Relaxed structures: Fm-3m MgO(100) on F-43m YNiBi(100)

5 cells of MgO(100) on 2 of YNiBi(100), with [031] along [001]; the film is strained by −2.9% and −2.9% in the plane and +1.9% along its normal. The learned potential PET-MAD placed the film on the substrate, for up to three pairs of terminations. DFT then relaxed up to 6 Å on each side of the interface, with the rest of the substrate held and the rest of the film rigid, and the same atoms of each slab alone.

The interface (14 Bi, 45 Mg, 14 Ni, 45 O and 14 Y atoms), relaxed in r2SCAN+rVV10:
132
Lattice="4.5449 4.5449 0 -4.5449 4.5449 0 0 0 56" pbc="T T F"
Ni -2.271 4.554 7.575
Bi 2.27 2.324 8.658
Bi 2.271 6.78 8.66
Y 0.021 4.552 8.801
Y 4.52 4.551 8.801
Ni 0.002 2.277 10.347
Ni 0.002 6.823 10.348
Y -2.274 2.275 11.932
Y -2.272 6.816 11.93
Bi -0.002 0.004 11.969
Bi -0.001 4.547 11.968
Ni -2.273 4.545 13.554
Ni 2.272 4.545 13.554
Y 0 0 15.161
Bi -2.272 2.272 15.161
Bi 2.272 2.272 15.161
Y 0 4.545 15.161
Ni 0 2.272 16.768
Ni 0 6.817 16.768
Bi 0 0 18.374
Y -2.272 2.272 18.374
Y 2.272 2.272 18.374
Bi 0 4.545 18.374
Ni -2.273 4.545 19.981
Ni 2.272 4.545 19.981
Y 0 0 21.588
Bi -2.272 2.272 21.588
Bi 2.272 2.272 21.588
Y 0 4.545 21.588
Ni 0 2.272 23.195
Ni 0 6.817 23.195
Y -2.265 2.271 24.798
Y 2.262 2.27 24.799
Bi -0.006 4.552 24.799
Bi 0.003 9.08 24.798
Ni -2.274 4.542 26.404
Ni 2.269 4.541 26.382
Bi -2.292 2.304 28.039
Y 4.478 4.51 27.995
Y 0.06 4.569 27.998
Bi -2.262 6.776 28.041
Ni -0.007 2.262 29.388
O -0.014 2.258 31.35
Mg 1.842 3.162 31.291
O 3.648 4.096 31.276
O 0.869 4.965 31.269
Mg 2.676 5.899 31.291
Mg -0.014 6.803 31.331
O -2.75 3.17 31.44
Mg -0.957 4.087 31.425
Mg -3.616 4.974 31.427
O -1.823 5.891 31.44
Mg -0.014 2.258 33.525
Mg -2.744 3.157 33.515
O 1.8 3.177 33.49
O -0.914 4.07 33.523
Mg 3.618 4.074 33.498
O -3.659 4.991 33.524
Mg 0.898 4.986 33.498
Mg -1.829 5.904 33.515
O 2.716 5.884 33.49
O -0.014 6.802 33.513
O -2.74 3.165 35.649
Mg 1.804 3.169 35.648
Mg -0.922 4.077 35.649
O 3.62 4.075 35.649
Mg -3.651 4.983 35.649
O 0.896 4.985 35.649
O -1.834 5.895 35.649
Mg 2.712 5.891 35.647
Mg -0.014 6.802 35.646
O -0.015 2.257 35.651
Mg -0.015 2.257 37.786
Mg -2.742 3.166 37.786
O 1.803 3.166 37.786
O -0.924 4.075 37.786
Mg 3.621 4.075 37.786
O -3.651 4.984 37.786
Mg 0.894 4.984 37.786
Mg -1.833 5.893 37.786
O 2.712 5.893 37.786
O -0.015 6.802 37.786
O -0.015 2.257 39.918
O -2.742 3.166 39.918
Mg 1.803 3.166 39.918
Mg -0.924 4.075 39.918
O 3.621 4.075 39.918
Mg -3.651 4.984 39.918
O 0.894 4.984 39.918
O -1.833 5.893 39.918
Mg 2.712 5.893 39.918
Mg -0.015 6.802 39.918
Mg -0.015 2.257 42.05
Mg -2.742 3.166 42.05
O 1.803 3.166 42.05
O -0.924 4.075 42.05
Mg 3.621 4.075 42.05
O -3.651 4.984 42.05
Mg 0.894 4.984 42.05
Mg -1.833 5.893 42.05
O 2.712 5.893 42.05
O -0.015 6.802 42.05
O -0.016 2.257 44.165
O -2.743 3.166 44.165
Mg 1.802 3.166 44.185
Mg -0.925 4.075 44.185
O 3.62 4.075 44.165
Mg -3.652 4.984 44.185
O 0.893 4.984 44.165
O -1.834 5.893 44.165
Mg 2.711 5.893 44.185
Mg -0.016 6.802 44.185
Mg -0.017 2.258 46.312
Mg -2.744 3.167 46.312
O 1.801 3.167 46.293
O -0.926 4.075 46.293
Mg 3.619 4.075 46.312
O -3.653 4.984 46.293
Mg 0.892 4.984 46.312
Mg -1.835 5.894 46.312
O 2.71 5.893 46.293
O -0.017 6.802 46.293
O -0.017 2.258 48.447
O -2.744 3.167 48.447
Mg 1.801 3.167 48.438
Mg -0.926 4.076 48.438
O 3.619 4.076 48.447
Mg -3.653 4.985 48.438
O 0.892 4.985 48.447
O -1.835 5.894 48.447
Mg 2.71 5.894 48.438
Mg -0.017 6.803 48.438

The strained slab of Fm-3m MgO(100) alone (45 Mg and 45 O atoms), relaxed in r2SCAN+rVV10:
90
Lattice="4.5449 4.5449 0 -4.5449 4.5449 0 0 0 30.24" pbc="T T F"
O -0.017 2.254 6.549
O -2.744 3.163 6.549
O 3.619 4.072 6.549
O 0.892 4.981 6.549
O -1.835 5.89 6.549
Mg 1.801 3.163 6.586
Mg -0.926 4.072 6.586
Mg -3.652 4.981 6.586
Mg 2.71 5.89 6.586
Mg -0.017 6.799 6.586
Mg -0.017 2.254 8.707
Mg -2.744 3.163 8.707
O 1.801 3.163 8.713
O -0.925 4.072 8.713
Mg 3.619 4.072 8.707
O -3.652 4.981 8.713
Mg 0.892 4.981 8.707
Mg -1.834 5.89 8.707
O 2.71 5.89 8.713
O -0.017 6.799 8.713
O -0.016 2.254 10.85
O -2.743 3.163 10.85
Mg 1.802 3.163 10.85
Mg -0.925 4.072 10.85
O 3.619 4.072 10.85
Mg -3.652 4.981 10.85
O 0.893 4.981 10.85
O -1.834 5.889 10.85
Mg 2.711 5.889 10.85
Mg -0.016 6.798 10.85
Mg -0.016 2.253 12.988
Mg -2.743 3.163 12.988
O 1.802 3.163 12.988
O -0.925 4.072 12.988
Mg 3.62 4.072 12.988
O -3.652 4.981 12.988
Mg 0.893 4.981 12.988
Mg -1.834 5.889 12.988
O 2.711 5.889 12.988
O -0.016 6.798 12.988
O -0.016 2.253 15.12
O -2.743 3.163 15.12
Mg 1.802 3.163 15.12
Mg -0.925 4.072 15.12
O 3.62 4.072 15.12
Mg -3.652 4.981 15.12
O 0.893 4.981 15.12
O -1.834 5.889 15.12
Mg 2.711 5.889 15.12
Mg -0.016 6.798 15.12
Mg -0.016 2.253 17.252
Mg -2.743 3.163 17.252
O 1.802 3.163 17.252
O -0.925 4.072 17.252
Mg 3.62 4.072 17.252
O -3.652 4.981 17.252
Mg 0.893 4.981 17.252
Mg -1.834 5.889 17.252
O 2.711 5.889 17.252
O -0.016 6.798 17.252
O -0.018 2.254 19.367
O -2.745 3.163 19.367
Mg 1.801 3.163 19.387
Mg -0.926 4.072 19.387
O 3.618 4.072 19.367
Mg -3.653 4.981 19.387
O 0.891 4.981 19.367
O -1.836 5.89 19.367
Mg 2.71 5.89 19.387
Mg -0.017 6.799 19.387
Mg -0.018 2.254 21.514
Mg -2.745 3.163 21.514
O 1.799 3.163 21.495
O -0.928 4.072 21.495
Mg 3.618 4.072 21.514
O -3.655 4.981 21.495
Mg 0.891 4.981 21.514
Mg -1.836 5.89 21.514
O 2.708 5.89 21.495
O -0.019 6.799 21.495
O -0.018 2.254 23.649
O -2.745 3.163 23.649
Mg 1.8 3.163 23.64
Mg -0.927 4.072 23.64
O 3.618 4.072 23.649
Mg -3.654 4.981 23.64
O 0.891 4.981 23.649
O -1.836 5.89 23.649
Mg 2.709 5.89 23.64
Mg -0.018 6.799 23.64
